Relaxed structures: Zn0.375Cd0.625Se/Zn0.4375Cd0.4375Mg0.125Se on InP(001)

Each layer is strained to the substrate's lattice, and an alloy is one quasirandom cell.

Bulk Zn0.4375Cd0.4375Mg0.125Se, strained in its (001) plane (7 Cd, 2 Mg, 16 Se and 7 Zn atoms), relaxed in r2SCAN+rVV10:
32
Lattice="8.3226 0 0 0 8.3226 0 0 0 11.7614" pbc="T T T"
Zn 8.281 0.049 0.782
Cd 4.202 0.051 0.799
Cd 4.204 4.093 0.797
Cd 8.274 4.098 0.78
Se 1.966 0.12 2.189
Se 6.355 0.009 2.315
Se 2.075 4.046 2.343
Se 6.243 4.167 2.469
Zn 2.049 2.027 3.711
Zn 6.27 2.037 3.723
Cd 2.047 6.3 3.722
Zn 6.272 6.304 3.739
Se 4.158 1.96 5.017
Se 0.002 2.02 5.094
Se 8.208 6.302 5.236
Se 4.27 6.355 5.154
Zn 4.189 0.043 6.55
Zn 8.291 0.045 6.554
Cd 4.203 4.112 6.562
Mg 8.314 4.115 6.572
Se 2.079 0.054 7.858
Se 6.24 0.127 7.949
Se 6.316 4.048 8.137
Se 2.034 4.113 8.056
Mg 2.06 2.023 9.501
Zn 6.268 2.03 9.518
Cd 2.039 6.31 9.499
Cd 6.269 6.307 9.499
Se 4.23 2.064 10.87
Se 8.252 1.952 10.98
Se 4.154 6.238 11.047
Se 8.315 6.354 11.162

A superlattice of the two layers (26 Cd, 2 Mg, 48 Se and 20 Zn atoms), relaxed in r2SCAN:
96
Lattice="8.3226 0 0 0 8.3226 0 0 0 35.6767" pbc="T T T"
Cd 4.173 0.058 0.826
Zn 8.297 0.085 0.784
Cd 4.181 4.075 0.765
Cd 8.305 4.102 0.812
Se 1.95 0.127 2.251
Se 6.363 0.145 2.291
Se 2.094 4.044 2.38
Se 6.229 4.033 2.421
Zn 2.039 2.047 3.799
Zn 6.278 2.048 3.843
Cd 2.03 6.287 3.757
Cd 6.283 6.289 3.768
Se 4.148 1.953 5.122
Se 0.007 2.08 5.25
Se 4.153 6.347 5.292
Se -0.001 6.24 5.416
Zn 4.148 0.031 6.657
Zn 8.318 0.035 6.671
Zn -0.001 4.125 6.678
Cd 4.155 4.103 6.674
Se 2.075 0.014 8.004
Se 6.231 0.016 7.998
Se 1.958 4.159 8.138
Se 6.358 4.158 8.132
Cd 2.033 2.038 9.679
Cd 6.285 2.037 9.678
Cd 2.033 6.296 9.686
Cd 6.284 6.297 9.684
Se 4.158 2.093 11.208
Se 8.321 1.954 11.337
Se 4.158 6.23 11.25
Se 8.321 6.378 11.384
Zn 0.003 0.034 12.849
Cd 4.153 0.023 12.82
Cd 0.004 4.143 12.793
Cd 4.152 4.136 12.859
Se 1.974 0.104 14.316
Se 6.344 0.098 14.296
Se 2.051 4.066 14.447
Se 6.266 4.071 14.427
Zn 2.037 2.046 15.834
Zn 6.28 2.045 15.796
Cd 6.295 6.289 15.846
Cd 2.023 6.289 15.86
Se 4.175 2.05 17.099
Se 8.299 1.984 17.245
Se 4.165 6.234 17.367
Se 8.315 6.35 17.523
Cd 4.192 0.071 18.841
Zn 8.295 0.089 18.832
Cd 4.199 4.055 18.829
Cd 8.294 4.08 18.866
Se 1.97 0.14 20.254
Se 6.354 0.04 20.353
Se 2.096 4.044 20.414
Se 6.235 4.163 20.515
Zn 2.053 2.035 21.79
Zn 6.27 2.047 21.789
Cd 2.056 6.308 21.77
Zn 6.271 6.32 21.766
Se 4.163 1.96 23.086
Se 0 2.024 23.162
Se 4.279 6.355 23.203
Se 8.206 6.307 23.275
Zn 4.192 0.036 24.607
Zn 8.295 0.041 24.612
Cd 4.2 4.115 24.621
Mg 8.301 4.128 24.619
Se 2.084 0.055 25.918
Se 6.242 0.121 26.003
Se 2.023 4.104 26.108
Se 6.316 4.042 26.193
Cd 2.051 6.304 27.548
Mg 2.061 2.021 27.565
Zn 6.267 2.02 27.573
Cd 6.268 6.303 27.55
Se 4.232 2.056 28.933
Se 8.255 1.925 29.029
Se 4.161 6.225 29.106
Se 8.321 6.355 29.202
Cd 8.284 4.089 30.548
Cd 4.212 0.035 30.623
Zn 8.286 0.029 30.611
Cd 4.223 4.084 30.628
Se 1.972 0.114 32.014
Se 2.062 4.05 32.132
Se 6.361 8.311 32.151
Se 6.286 4.167 32.27
Zn 2.038 2.045 33.511
Zn 6.285 2.044 33.524
Cd 2.03 6.282 33.537
Zn 6.289 6.275 33.583
Se 4.157 2.039 34.773
Se 0.004 1.987 34.916
Se 4.261 6.252 34.956
Se 8.222 6.354 35.103
